Relaxed structures from a DFT study of the aqueous cleavage of the Si-N bond of Si(NH2)2F-NHSiH3 (a cluster model of silicon nitride) by water (helped by ethylenediamine); 3 further explicit waters

They can include metastable forms and fragments. Learned potentials proposed many of the starting structures.

The reactants' complex (2 C, 1 F, 24 H, 5 N, 4 O and 2 Si atoms, singlet), relaxed in B3LYP-D4 in a continuum of water:
38
pbc="F F F"
N 2.34 0.662 0.902
Si 1.349 2.039 1.147
N -0.027 1.905 0.149
F 2.351 3.257 0.725
N 0.816 2.402 2.732
Si -0.722 2.272 3.523
O 2.45 -0.128 -1.856
N -2.357 -2.321 -0.669
C -2.078 -2.007 -2.079
C -0.746 -1.276 -2.242
N 0.44 -2.002 -1.773
O 0.808 -1.808 1.904
O -1.439 -0.466 1.161
O 0.891 1.835 -2.945
H 3.319 0.747 1.176
H 1.963 -0.224 1.261
H -0.759 2.609 0.246
H 0.139 1.728 -0.845
H 1.578 2.644 3.371
H -1.803 2.562 2.552
H -0.973 0.928 4.107
H -0.763 3.261 4.629
H 1.776 -0.875 -1.854
H 2.465 0.175 -0.914
H -3.341 -2.569 -0.551
H -1.828 -3.145 -0.376
H -2.082 -2.914 -2.714
H -2.88 -1.348 -2.45
H -0.791 -0.318 -1.7
H -0.604 -1.033 -3.307
H 0.356 -2.24 -0.783
H 0.549 -2.884 -2.279
H -0.035 -1.33 1.686
H 0.833 -1.843 2.871
H -1.807 -1.076 0.452
H -1.031 0.3 0.7
H 0.162 1.36 -3.37
H 1.48 1.118 -2.591

The products' complex (2 C, 1 F, 24 H, 5 N, 4 O and 2 Si atoms, singlet), relaxed in B3LYP-D4 in a continuum of water:
38
pbc="F F F"
N -0.66 0.571 2.318
Si -1.585 -0.457 0.934
N -2.324 1.013 0.345
F -2.425 -1.378 -0.265
N 0.911 -1.251 4.171
Si 1.506 -2.676 3.377
O 1.32 2.309 0.725
N 0.165 -1.106 -2.316
C 1.278 -0.173 -2.532
C 1.184 0.69 -3.79
N -0.011 1.551 -3.763
O -2.266 -1.349 2.192
O -0.086 -0.922 0.392
O -0.555 2.607 -1.231
H -0.007 1.246 1.893
H -1.288 1.091 2.937
H -2.464 1.789 0.99
H -3.156 0.9 -0.23
H 0.196 -1.393 4.888
H 2.416 -2.248 2.288
H 0.345 -3.412 2.824
H 2.262 -3.611 4.258
H 1.914 1.593 0.455
H -1.187 1.984 -0.787
H 1.613 -0.608 4.541
H -0.735 -0.653 -2.486
H 2.212 -0.756 -2.564
H 1.345 0.491 -1.655
H 2.073 1.339 -3.829
H 1.211 0.044 -4.689
H 0.071 2.289 -4.464
H -0.844 1.018 -4.024
H -2.866 -2.042 1.882
H 0.219 -1.895 -2.964
H 0.701 2.42 -0.043
H -0.029 -1.181 -0.573
H -0.358 2.218 -2.132
H -0.096 -0.054 2.926

An intermediate (2 C, 1 F, 24 H, 5 N, 4 O and 2 Si atoms, singlet), relaxed in B3LYP-D4 in a continuum of water:
38
pbc="F F F"
N 1.508 0.29 -2.343
Si 1.82 -0.674 -0.628
N 3.485 -0.813 -1.056
F 2.095 -1.527 0.852
N 0.619 -1.855 -1.085
Si 0.184 -3.259 -0.189
O -0.117 2.932 -0.672
N 0.629 0.748 2.791
C -0.694 0.223 3.172
C -1.785 0.698 2.213
N -1.763 0.08 0.88
O 1.255 0.7 0.147
O -1.343 0.435 -3.13
O -2.649 1.655 -1.068
H 1.891 -0.214 -3.148
H 0.504 0.439 -2.547
H 3.926 -0.331 -1.832
H 4.166 -1.172 -0.393
H 0.117 -1.734 -1.962
H -0.409 -2.97 1.144
H 1.31 -4.207 0.032
H -0.851 -3.981 -0.981
H 0.374 2.118 -0.403
H -3.59 1.88 -1.023
H 1.359 0.305 3.352
H 0.676 1.747 3.005
H -0.648 -0.879 3.155
H -0.971 0.521 4.2
H -2.77 0.501 2.664
H -1.706 1.792 2.093
H -0.812 0.074 0.504
H -2.057 -0.896 0.939
H -1.031 2.622 -0.828
H 1.093 0.642 1.144
H -1.887 0.896 -2.445
H -1.426 0.984 -3.924
H -2.453 1.017 -0.291
H 1.95 1.213 -2.338

An intermediate (2 C, 1 F, 24 H, 5 N, 4 O and 2 Si atoms, singlet), relaxed in B3LYP-D4 in a continuum of water:
38
pbc="F F F"
N 1.26 -1.705 -2.369
Si -0.095 -0.774 -1.728
N -0.787 0.572 -2.559
F -1.243 -1.871 -2.42
N -0.624 -1.224 -0.128
Si -1.903 -2.295 0.276
O 2.707 -0.815 0.858
N 0.517 2.569 0.312
C -0.886 3.014 0.406
C -1.818 1.904 0.874
N -1.444 1.389 2.2
O 1.178 0.434 -0.981
O 2.298 -3.215 -0.321
O 1.008 0.223 2.92
H 1.019 -2.324 -3.143
H 2.086 -1.169 -2.634
H -1.46 0.418 -3.303
H -0.293 1.452 -2.672
H -0.186 -0.759 0.663
H -2.013 -2.311 1.761
H -1.68 -3.699 -0.163
H -3.232 -1.886 -0.256
H 2.638 -1.752 0.53
H 3.654 -0.622 0.923
H 1.092 3.322 -0.072
H 0.889 2.387 1.248
H -0.976 3.885 1.081
H -1.208 3.342 -0.594
H -1.776 1.067 0.163
H -2.849 2.302 0.854
H -2.07 0.625 2.458
H -1.582 2.114 2.909
H 0.833 1.316 -0.473
H 1.812 0.006 -0.347
H 1.869 -2.727 -1.095
H 1.573 -3.69 0.111
H 1.518 -0.127 2.164
H 0.175 0.627 2.551

An intermediate (2 C, 1 F, 24 H, 5 N, 4 O and 2 Si atoms, singlet), relaxed in B3LYP-D4 in a continuum of water:
38
pbc="F F F"
N 1.914 -1.315 -1.826
Si 0.378 -0.719 -1.217
N -0.554 0.592 -1.971
F -0.456 -1.866 -2.295
N -0.415 -1.549 0.118
Si -1.264 -3.04 0.016
O 2.565 -0.616 1.923
N -0.328 2.393 1.068
C -1.611 2.143 1.733
C -2.755 1.939 0.755
N -2.595 0.717 -0.08
O 1.213 0.42 -0.144
O 2.956 -2.909 0.273
O 3.282 1.899 -0.997
H 1.892 -1.827 -2.705
H 2.694 -0.66 -1.832
H -0.979 0.385 -2.874
H -0.093 1.5 -2.022
H -0.11 -1.279 1.051
H -1.582 -3.46 1.412
H -0.507 -4.163 -0.602
H -2.563 -2.937 -0.702
H 2.04 -0.221 1.169
H 2.88 -2.23 0.977
H -0.402 3.213 0.46
H 0.375 2.632 1.771
H -1.508 1.248 2.369
H -1.912 2.975 2.396
H -2.848 2.794 0.068
H -3.696 1.844 1.313
H -1.823 0.786 -0.834
H -3.47 0.494 -0.569
H 0.604 1.092 0.272
H 1.919 -0.755 2.631
H 2.574 -2.434 -0.514
H -2.339 -0.105 0.484
H 4.007 1.68 -0.393
H 2.517 1.34 -0.683

An intermediate (2 C, 1 F, 24 H, 5 N, 4 O and 2 Si atoms, singlet), relaxed in B3LYP-D4 in a continuum of water:
38
pbc="F F F"
N 1.845 -0.499 -2.601
Si 1.568 -0.899 -0.572
N 3.296 -1.067 -0.471
F 1.391 -1.361 1.098
N 0.537 -2.236 -1.046
Si -0.087 -3.444 0.003
O 2.252 2.72 -1.062
N -0.329 1.349 1.721
C -1.247 0.416 2.429
C -2.637 0.332 1.817
N -2.651 -0.259 0.472
O 0.906 0.579 -0.423
O -1.597 3.473 0.058
O -1.4 1.239 -1.498
H 0.951 -0.272 -3.043
H 2.437 0.328 -2.719
H 3.889 -1.175 -1.287
H 3.696 -1.542 0.334
H 0.316 -2.366 -2.03
H -0.827 -4.426 -0.84
H -1.055 -2.937 1.016
H 0.952 -4.203 0.75
H 1.764 1.871 -0.806
H -0.465 0.995 -1.229
H 0.423 1.645 2.351
H -0.815 2.205 1.403
H -0.764 -0.572 2.446
H -1.349 0.762 3.467
H -3.255 -0.244 2.531
H -3.075 1.342 1.759
H -2.251 -1.2 0.502
H -3.618 -0.376 0.164
H 3.146 2.608 -0.708
H 0.174 0.929 0.826
H -0.934 4.117 -0.232
H -1.532 2.726 -0.595
H -1.921 0.696 -0.836
H 2.268 -1.253 -3.148

An intermediate (2 C, 1 F, 24 H, 5 N, 4 O and 2 Si atoms, singlet), relaxed in B3LYP-D4 in a continuum of water:
38
pbc="F F F"
N 0.037 -2.928 0.848
Si 0.897 -1.153 1.054
N 1.871 -1.802 2.315
F 1.472 -1.374 -0.49
N 1.957 0.537 1.109
Si 1.391 1.705 2.338
O -2.189 -0.327 -0.867
N 1.336 1.589 -1.498
C 0.128 2.415 -1.396
C -0.729 2.488 -2.658
N -1.239 1.161 -3.039
O -0.488 -0.364 1.179
O -2.352 -1.308 2.744
O -1.77 -2.89 -1.526
H -0.597 -2.944 0.032
H -0.535 -3.164 1.663
H 2.549 -1.264 2.845
H 1.702 -2.707 2.742
H 1.836 0.98 0.155
H 0.986 0.994 3.567
H 2.527 2.606 2.658
H 0.284 2.5 1.777
H -1.831 0.227 -1.619
H -2.59 -3.382 -1.369
H 2.964 0.353 1.192
H 1.115 0.651 -1.84
H 0.433 3.434 -1.111
H -0.486 2.022 -0.572
H -0.149 2.962 -3.474
H -1.593 3.14 -2.453
H -0.5 0.602 -3.469
H -1.964 1.253 -3.752
H -1.614 -0.942 2.155
H 2 1.995 -2.16
H -1.514 -0.286 -0.126
H -2.051 -1.146 3.649
H -1.995 -1.938 -1.322
H 0.703 -3.695 0.718

An intermediate (2 C, 1 F, 24 H, 5 N, 4 O and 2 Si atoms, singlet), relaxed in B3LYP-D4 in a continuum of water:
38
pbc="F F F"
N -1.395 2.079 1.272
Si -0.157 2.53 0.121
N 0.01 1.652 -1.378
F -1.219 3.659 -0.625
N 1.089 1.241 1.011
Si 2.84 1.343 0.652
O 0.969 3.719 0.52
N 0.111 -1.433 0.776
C 1.074 -2.41 0.253
C 1.382 -2.191 -1.222
N 0.208 -2.454 -2.072
O -3.122 -2.068 2.208
O -3.081 -0.028 0.399
O -1.757 -0.494 -1.964
H -2.132 2.77 1.402
H -1.125 1.711 2.182
H 0.83 1.071 -1.538
H -0.17 2.199 -2.218
H 0.982 1.382 2.023
H 3.021 1.658 -0.779
H 3.447 2.374 1.516
H 3.444 0.023 0.948
H 0.726 4.602 0.206
H -1.096 -1.247 -1.977
H 0.726 0.25 0.853
H -0.772 -1.488 0.267
H 2.011 -2.31 0.822
H 0.726 -3.454 0.39
H 2.239 -2.835 -1.492
H 1.697 -1.147 -1.385
H -0.105 -3.42 -1.941
H 0.471 -2.378 -3.057
H -2.337 -2.612 2.048
H -3.065 -1.339 1.537
H -2.48 0.703 0.705
H -0.113 -1.65 1.749
H -2.68 -0.305 -0.461
H -1.196 0.296 -1.75
